Relaxed surfaces of CuTePt6 (Fm-3m)

Miller indices refer to the conventional cell with roughly a = 7.9 Å. A slab's termination, or an adsorbate's site, needn't be the most stable one. Unless it was free, the lattice is the bulk crystal's, which may come from another functional.

A (111) slab (3 Cu, 18 Pt and 3 Te atoms), relaxed in r2SCAN+rVV10 with the first 8 atoms held:
24
Lattice="5.5985 0 0 -2.7993 4.8485 0 0 0 25.688" pbc="T T F"
Pt 0 1.616 11.701
Te 2.799 1.616 11.701
Pt -1.4 4.04 11.701
Pt 1.4 4.04 11.701
Pt 1.4 0.808 13.987
Pt 4.199 0.808 13.987
Cu 0 3.232 13.987
Pt 2.799 3.232 13.987
Te 0 3.232 6.232
Pt 1.558 0.452 7.253
Pt 4.428 1.123 7.253
Pt 2.411 3.273 7.253
Pt 1.323 2.341 9.444
Pt -1.433 2.532 9.444
Pt 0.11 4.824 9.444
Cu 0 0 9.454
Pt -1.375 2.392 16.202
Pt 1.416 2.462 16.202
Pt -0.04 4.844 16.202
Te 0 0 16.691
Cu 2.799 1.616 18.456
Pt 0.017 1.658 18.675
Pt -1.372 4.005 18.675
Pt 1.356 4.034 18.675

A (100) slab (3 Cu, 18 Pt and 3 Te atoms), relaxed in r2SCAN+rVV10:
24
Lattice="5.5985 0 0 0 5.5985 0 0 0 26.1363" pbc="T T F"
Te 2.076 2.799 7.217
Pt 4.146 1.403 7.799
Pt 4.146 4.196 7.799
Pt 0.355 2.799 9.167
Cu 0.142 0 9.304
Pt 2.709 0 9.391
Pt 4.257 1.458 11.028
Pt 4.257 4.141 11.028
Pt 1.492 1.443 11.174
Pt 1.492 4.156 11.174
Te 0.036 0 13.068
Pt 2.948 0 13.068
Cu 2.9 2.799 13.068
Pt 5.578 2.799 13.068
Pt 1.492 1.443 14.962
Pt 1.492 4.156 14.962
Pt 4.257 1.458 15.108
Pt 4.257 4.141 15.108
Pt 2.709 0 16.745
Cu 0.142 0 16.832
Pt 0.355 2.799 16.969
Pt 4.146 1.403 18.337
Pt 4.146 4.196 18.337
Te 2.076 2.799 18.919

A (210) slab (12 Cu, 72 Pt and 12 Te atoms), relaxed in r2SCAN+rVV10 with the first 32 atoms held:
96
Lattice="7.9175 0 0 0 17.7041 0 0 0 23.9973" pbc="T T F"
Pt 1.979 2.656 10.671
Pt 5.938 2.656 10.671
Cu 0 7.082 10.671
Te 3.959 7.082 10.671
Pt 1.979 11.508 10.671
Pt 5.938 11.508 10.671
Te 0 15.934 10.671
Cu 3.959 15.934 10.671
Pt 1.979 0 11.556
Pt 5.938 0 11.556
Pt 0 4.426 11.556
Pt 3.959 4.426 11.556
Pt 1.979 8.852 11.556
Pt 5.938 8.852 11.556
Pt 0 13.278 11.556
Pt 3.959 13.278 11.556
Cu 0 1.77 12.441
Te 3.959 1.77 12.441
Pt 1.979 6.196 12.441
Pt 5.938 6.196 12.441
Te 0 10.622 12.441
Cu 3.959 10.622 12.441
Pt 1.979 15.048 12.441
Pt 5.938 15.048 12.441
Pt 1.979 3.541 13.326
Pt 5.938 3.541 13.326
Pt 0 7.967 13.326
Pt 3.959 7.967 13.326
Pt 1.979 12.393 13.326
Pt 5.938 12.393 13.326
Pt 0 16.819 13.326
Pt 3.959 16.819 13.326
Te 0.008 3.214 6.872
Te 3.966 12.066 6.872
Te 3.961 0.431 7.093
Te 0.003 9.283 7.093
Pt 2.466 4.314 7.417
Pt 5.469 4.321 7.442
Pt 1.511 13.173 7.442
Pt 6.424 13.166 7.417
Cu 3.962 8.762 7.68
Cu 0.004 17.614 7.68
Pt 1.871 1.709 8.086
Pt 6.051 1.709 8.086
Pt 0.007 5.538 8.07
Pt 2.092 10.561 8.086
Pt 5.83 10.561 8.086
Pt 3.965 14.39 8.07
Pt 3.958 6.334 8.166
Pt -0.001 15.187 8.166
Pt 1.62 7.741 8.585
Pt 6.306 7.734 8.565
Pt 2.347 16.586 8.565
Pt 5.578 16.593 8.585
Cu 3.955 3.354 9.15
Cu 7.914 12.206 9.15
Pt 3.956 0.778 9.803
Pt 7.915 9.63 9.803
Pt 0.002 0.986 9.937
Pt 1.917 5.281 9.866
Pt 6.003 5.288 9.875
Pt 3.961 9.838 9.937
Pt 2.044 14.14 9.875
Pt 5.876 14.133 9.866
Pt 1.861 0.856 14.141
Pt 6.018 0.87 14.135
Cu 3.973 5.308 14.123
Pt 2.059 9.722 14.135
Pt 5.82 9.708 14.141
Cu 0.014 14.16 14.123
Pt 7.893 2.797 14.947
Pt 1.91 7.086 14.875
Pt 3.934 11.649 14.947
Pt 5.869 15.939 14.875
Pt 6.053 7.103 15.015
Pt 2.094 15.955 15.015
Pt 3.94 2.746 15.155
Pt 7.899 11.598 15.155
Cu 3.804 0.236 15.81
Pt 1.998 4.515 15.814
Pt 5.865 4.47 15.842
Cu 7.763 9.089 15.81
Pt 1.906 13.322 15.842
Pt 5.957 13.367 15.814
Pt 1.815 1.802 16.541
Pt 3.925 6.516 16.454
Pt 5.773 10.654 16.541
Pt 7.884 15.368 16.454
Pt 6.041 1.742 16.57
Te 7.902 5.985 16.623
Pt 2.082 10.594 16.57
Te 3.943 14.837 16.623
Pt 1.592 8.019 17.282
Pt 5.551 16.871 17.282
Te 0.081 0.142 17.565
Te 4.04 8.995 17.565

A (311) slab (5 Cu, 30 Pt and 5 Te atoms), relaxed in r2SCAN+rVV10 with the first 16 atoms held:
40
Lattice="5.5985 0 0 -2.7993 9.2841 0 0 0 25.0025" pbc="T T F"
Pt 0 2.532 10.711
Te 2.799 2.532 10.711
Pt -1.4 7.174 10.711
Pt 1.4 7.174 10.711
Pt 1.4 0.422 11.904
Pt 4.199 0.422 11.904
Cu 0 5.064 11.904
Pt 2.799 5.064 11.904
Pt 1.4 2.954 13.098
Pt 4.199 2.954 13.098
Pt 0 7.596 13.098
Te 2.799 7.596 13.098
Pt 0 0.844 14.292
Cu 2.799 0.844 14.292
Pt -1.4 5.486 14.292
Pt 1.4 5.486 14.292
Te 0.547 6.612 6.663
Pt 0.06 4.141 7.433
Pt -1.202 8.395 7.5
Pt 1.674 8.875 7.499
Cu 2.714 4.027 7.552
Pt 1.308 1.8 8.202
Pt 4.159 2.07 8.315
Pt 2.689 6.572 8.357
Pt -1.367 4.737 9.577
Pt 0.043 9.23 9.615
Pt 1.354 4.656 9.675
Cu -2.729 9.273 9.67
Pt 2.83 3.335 15.35
Pt -1.335 8.128 15.398
Pt 1.436 8.074 15.374
Pt 0.04 6.117 16.533
Cu 2.681 6.099 16.531
Pt 1.233 1.44 16.603
Te 4.31 1.869 17.053
Pt 1.273 3.986 17.398
Pt 0.244 8.946 17.619
Pt 4.019 4.327 17.702
Pt 2.966 8.479 17.703
Te -1.096 6.767 18.812

A (110) slab (4 Cu, 24 Pt and 4 Te atoms), relaxed in r2SCAN+rVV10 with the first 16 atoms held:
32
Lattice="5.5985 0 0 0 7.9175 0 0 0 24.0574" pbc="T T F"
Pt 1.4 1.979 9.929
Pt 4.199 1.979 9.929
Pt 1.4 5.938 9.929
Pt 4.199 5.938 9.929
Pt 0 0 11.329
Te 2.799 0 11.329
Pt 0 3.959 11.329
Cu 2.799 3.959 11.329
Pt 1.4 1.979 12.729
Pt 4.199 1.979 12.729
Pt 1.4 5.938 12.729
Pt 4.199 5.938 12.729
Cu 0 0 14.128
Pt 2.799 0 14.128
Te 0 3.959 14.128
Pt 2.799 3.959 14.128
Te 0 3.959 6.228
Pt 1.418 2.045 7.315
Pt 4.18 2.045 7.315
Pt 1.418 5.872 7.315
Pt 4.18 5.872 7.315
Cu 0 0 8.431
Pt 2.799 0 8.436
Pt 2.799 3.959 8.672
Pt 1.462 1.91 15.626
Pt 4.136 1.91 15.626
Pt 1.462 6.007 15.626
Pt 4.136 6.007 15.626
Pt 0 0 16.712
Pt 0 3.959 16.668
Cu 2.799 3.959 16.68
Te 2.799 0 17.175

A (211) slab (7 Cu, 42 Pt and 7 Te atoms), relaxed in r2SCAN+rVV10 with the first 20 atoms held:
56
Lattice="5.5985 0 0 0 13.7135 0 0 0 25.5731" pbc="T T F"
Pt 0 2.286 11.17
Te 2.799 2.286 11.17
Pt 0 9.142 11.17
Cu 2.799 9.142 11.17
Pt 1.4 0 11.978
Pt 4.199 0 11.978
Pt 1.4 6.857 11.978
Pt 4.199 6.857 11.978
Cu 0 4.571 12.787
Pt 2.799 4.571 12.787
Te 0 11.428 12.787
Pt 2.799 11.428 12.787
Pt 1.4 2.286 13.595
Pt 4.199 2.286 13.595
Pt 1.4 9.142 13.595
Pt 4.199 9.142 13.595
Pt 0 0 14.403
Cu 2.799 0 14.403
Pt 0 6.857 14.403
Te 2.799 6.857 14.403
Te 2.688 10.748 7.102
Te 1.371 6.298 7.429
Pt 3.935 12.988 7.548
Pt 0.327 11.4 8.074
Pt 0.047 4.169 8.189
Cu 2.85 4.15 8.228
Pt 4.215 1.924 8.646
Pt 1.418 1.98 8.71
Pt 4.198 9.279 8.737
Pt 1.451 9.059 8.827
Pt 5.475 6.911 9.482
Pt 2.799 6.812 9.576
Cu 0.025 13.608 9.564
Pt 2.691 13.575 9.651
Pt 4.214 4.574 10.437
Pt 1.458 11.363 10.439
Pt 4.213 11.435 10.372
Pt 1.379 4.593 10.482
Pt 1.379 4.549 15.091
Pt 4.214 4.568 15.136
Pt 1.458 11.492 15.134
Pt 4.213 11.421 15.201
Pt 2.691 9.28 15.922
Pt 2.799 2.331 15.997
Cu 0.025 9.248 16.009
Pt 5.475 2.231 16.091
Pt 1.451 0.083 16.746
Pt 4.198 13.577 16.836
Pt 1.418 7.162 16.863
Pt 4.215 7.219 16.927
Cu 2.85 4.992 17.345
Pt 0.047 4.973 17.384
Pt 0.327 11.456 17.499
Pt 3.935 9.868 18.025
Te 1.371 2.845 18.144
Te 2.688 12.108 18.471

A (331) slab (6 Cu, 36 Pt and 6 Te atoms), relaxed in r2SCAN+rVV10 with the first 16 atoms held:
48
Lattice="5.5985 0 0 2.7993 12.2017 0 0 0 24.2502" pbc="T T F"
Pt 1.4 2.89 10.763
Pt 4.199 2.89 10.763
Pt 2.799 8.991 10.763
Cu 5.599 8.991 10.763
Pt 2.799 5.138 11.671
Te 5.599 5.138 11.671
Pt 4.199 11.238 11.671
Pt 6.998 11.238 11.671
Pt 2.799 1.284 12.579
Cu 5.599 1.284 12.579
Pt 4.199 7.385 12.579
Pt 6.998 7.385 12.579
Pt 1.4 3.532 13.487
Pt 4.199 3.532 13.487
Te 2.799 9.633 13.487
Pt 5.599 9.633 13.487
Te 2.773 8.47 6.833
Pt 2.536 0.185 7.118
Pt 4.009 5.98 7.412
Pt 6.9 6.392 7.419
Cu 5.442 0.14 7.479
Pt 5.086 8.356 8.022
Pt 1.253 2.307 8.057
Pt 4.041 2.348 8.095
Pt 7.042 10.071 8.539
Cu 2.661 4.441 8.943
Pt 5.587 4.473 8.872
Pt 4.041 10.598 8.954
Te 3.171 0.134 9.509
Pt 4.104 6.756 9.934
Pt 6.935 6.835 9.941
Pt 5.697 0.693 10.005
Cu 2.761 5.739 14.232
Pt 4.212 11.974 14.272
Pt 6.937 11.995 14.283
Pt 5.521 5.831 14.507
Pt 5.586 1.943 15.161
Pt 4.119 8.148 15.314
Pt 6.826 8.093 15.499
Pt 2.706 10.343 16.083
Cu 5.527 10.402 16.07
Pt 1.43 3.97 16.154
Pt 4.19 3.971 16.176
Pt 2.931 6.275 16.689
Pt 1.327 0.34 16.844
Pt 4.179 0.343 16.847
Te 5.886 6.108 17.117
Te 2.789 2.335 17.727

A (110) slab (8 Cu, 48 Pt and 8 Te atoms), relaxed in r2SCAN+rVV10:
64
Lattice="5.5985 0 0 0 15.835 0 0 0 25.4571" pbc="T T F"
Te 0 4.001 7.3
Pt 0 11.847 7.322
Te 2.799 0.16 7.417
Pt 0 0.018 7.579
Cu 2.799 11.791 7.591
Pt 1.372 2.121 8.598
Pt 4.226 2.121 8.598
Pt 1.412 5.761 8.578
Pt 4.187 5.761 8.578
Pt 1.411 9.78 8.581
Pt 4.187 9.78 8.581
Pt 1.419 13.854 8.63
Pt 4.18 13.854 8.63
Cu 0 7.796 9.706
Pt 2.799 7.81 9.683
Te 0 11.655 9.819
Pt 2.799 3.934 9.94
Pt 2.799 0.092 10.031
Cu 0 0.059 10.141
Pt 2.799 11.972 10.169
Pt 1.341 5.872 11.232
Pt 4.257 5.872 11.232
Pt 1.376 2.112 11.304
Pt 4.223 2.112 11.304
Pt 1.415 9.955 11.441
Pt 4.183 9.955 11.441
Pt 1.389 13.932 11.454
Pt 4.209 13.932 11.454
Te 2.799 7.756 12.349
Pt 0 4.017 12.619
Cu 2.799 4.015 12.63
Pt 0 8.003 12.701
Pt 0 0.086 12.756
Pt 0 11.935 12.838
Cu 2.799 11.932 12.827
Te 2.799 15.673 13.108
Pt 1.415 2.038 14.016
Pt 4.183 2.038 14.016
Pt 1.389 6.014 14.003
Pt 4.209 6.014 14.003
Pt 1.376 10.03 14.153
Pt 4.223 10.03 14.153
Pt 1.341 13.789 14.225
Pt 4.257 13.789 14.225
Pt 2.799 4.054 15.288
Cu 0 7.977 15.316
Pt 2.799 8.009 15.426
Pt 2.799 11.851 15.517
Te 0 3.737 15.638
Cu 0 15.714 15.751
Pt 2.799 15.727 15.774
Pt 1.419 5.937 16.828
Pt 4.18 5.937 16.828
Pt 1.411 1.863 16.876
Pt 4.187 1.863 16.876
Pt 1.372 10.039 16.859
Pt 4.226 10.039 16.859
Pt 1.412 13.679 16.879
Pt 4.187 13.679 16.879
Cu 2.799 3.874 17.866
Pt 0 7.936 17.878
Te 2.799 8.077 18.041
Pt 0 3.93 18.135
Te 0 11.918 18.158
